Relaxed surfaces of BaSrMgP2 (Cmc21)

Miller indices refer to the conventional cell with roughly a = 4.4 Å, b = 16.2 Å, c = 8.2 Å. A slab's termination, or an adsorbate's site, needn't be the most stable one. Unless it was free, the lattice is the bulk crystal's, which may come from another functional.

A (130) slab (8 Ba, 8 Mg, 16 P and 8 Sr atoms), relaxed in r2SCAN+rVV10:
40
Lattice="8.1229 0 0 0 10.3204 0 0 0 28.1819" pbc="T T F"
Ba 4.245 8.732 7.659
Mg 2.94 5.55 8.4
P 5.454 6.075 8.482
Sr 5.245 2.886 8.869
P 2.307 3.159 8.943
P 6.299 0.081 9.165
P 1.63 7.614 9.384
Sr 1.148 0.392 9.563
Mg 7.029 8.042 9.739
Ba 8.083 4.896 10.107
Ba 4.106 6.227 11.368
Mg 2.866 2.953 11.453
P 5.557 3.444 11.858
Sr 5.313 0.186 12.042
P 2.357 0.545 12.345
P 6.547 7.7 12.467
Sr 1.324 7.984 12.752
P 1.502 4.816 12.93
Mg 7.007 5.321 13.352
Ba 8.074 2.098 13.557
Ba 4.012 3.387 14.625
Mg 2.946 0.164 14.829
P 5.563 0.669 15.252
Sr 5.386 7.821 15.43
P 2.485 8.106 15.715
P 6.418 4.94 15.836
Sr 1.251 5.299 16.14
P 1.496 2.041 16.323
Mg 6.928 2.531 16.729
Ba 0.045 9.578 16.814
Ba 4.022 0.589 18.075
Mg 2.968 7.763 18.443
Sr 5.209 5.093 18.619
P 5.692 8.192 18.798
P 2.237 5.404 19.017
P 6.368 2.325 19.239
Sr 1.184 2.599 19.313
P 1.392 9.73 19.7
Mg 7.002 10.255 19.781
Ba 0.183 7.073 20.523

A (021) slab (6 Ba, 6 Mg, 12 P and 6 Sr atoms), relaxed in r2SCAN+rVV10 with the first 10 atoms held:
30
Lattice="4.3438 0 0 -2.1719 11.4034 0 0 0 31.2855" pbc="T T F"
Ba 0 6.376 13.601
P 0 9.488 13.869
Mg 2.172 3.888 14.527
P 0 2.583 15.091
Mg 2.172 8.944 15.183
Sr 2.172 0.439 15.687
P 2.172 6.242 15.906
Sr 0 4.435 17.419
P 2.172 10.357 17.517
Ba 0 8.054 17.684
Ba 0 0.554 7.974
P 0 3.471 8.329
Mg 2.172 3.15 9.415
P 2.172 8.207 9.439
Mg 0 9.371 9.351
Sr 0 5.974 9.818
P 2.172 0.386 10.195
Sr 2.172 10.095 11.823
Ba 0 2.335 11.916
P 2.172 4.592 11.857
Ba 2.172 0.789 19.303
P 2.172 3.865 19.562
Mg 2.172 9.641 20.151
P 0 8.407 20.787
Mg 0 3.435 20.89
Sr 2.172 6.22 21.594
P 0 0.591 21.746
Sr 0 10.337 22.861
P 0 4.706 23.078
Ba 2.172 2.722 23.595

A (011) slab (6 Ba, 6 Mg, 12 P and 6 Sr atoms), relaxed in r2SCAN+rVV10 with the first 10 atoms held:
30
Lattice="4.3438 0 0 0 17.9501 0 0 0 26.0471" pbc="T T F"
Ba 2.172 11.574 11.522
Sr 0 5.282 11.615
Mg 0 8.92 11.61
P 2.172 7.503 11.73
Ba 0 1.055 12.305
P 2.172 14.439 12.765
P 2.172 3.292 12.877
P 0 10.715 13.665
Mg 0 13.506 13.837
Sr 2.172 8.521 14.525
Ba 0 0.879 8.002
Sr 2.172 12.205 8.013
P 0 14.414 8.125
Mg 2.172 15.676 8.404
Ba 2.172 7.981 8.753
P 0 3.663 9.141
P 0 10.197 9.151
P 2.172 17.781 9.896
Mg 2.172 2.95 10.169
Sr 0 15.576 11.037
Ba 0 4.469 15.058
Mg 2.172 1.765 15.19
P 0 0.43 15.412
Sr 2.172 15.929 15.534
Ba 2.172 11.872 16.189
P 0 13.985 16.312
P 0 7.308 16.395
P 2.172 3.594 17.191
Mg 2.172 6.239 17.229
Sr 0 1.877 17.963

A (150) slab (8 Ba, 8 Mg, 16 P and 8 Sr atoms), relaxed in r2SCAN+rVV10:
40
Lattice="8.1229 0 0 0 13.4902 0 0 0 26.1321" pbc="T T F"
Sr 5.175 11.905 7.93
Mg 2.902 0.933 8.186
P 2.372 11.994 8.163
P 5.459 1.358 8.395
Ba 4.247 4.141 8.422
Ba 0.005 13.173 9.699
P 1.64 2.556 9.754
Mg 7.027 2.81 10.139
P 6.35 5.238 10.307
Mg 2.796 10.731 10.341
Sr 5.282 7.961 10.718
Sr 1.187 5.424 10.801
P 5.627 11.122 10.844
P 2.377 8.218 10.924
Ba 4.044 0.474 11.154
P 1.51 12.268 12.363
Ba 8.122 9.494 12.482
P 6.492 1.68 12.564
Mg 7.028 12.675 12.875
Sr 1.275 2.004 13.06
Sr 5.336 4.493 13.072
Mg 2.966 7.311 13.257
P 2.431 4.817 13.568
Ba 4.06 10.493 13.65
P 5.572 7.718 13.77
Ba 8.105 6.022 14.978
P 6.439 11.769 15.208
Sr 5.248 1.073 15.331
P 1.565 8.865 15.288
Sr 1.221 12.026 15.414
P 2.289 1.259 15.825
Mg 6.858 9.255 15.791
Mg 2.965 3.687 15.993
P 5.702 3.94 16.378
Ba 4.067 6.814 16.433
Ba 0.186 2.356 17.71
P 1.397 5.139 17.737
Mg 6.963 5.563 17.946
P 6.434 7.993 17.969
Sr 1.114 8.082 18.202
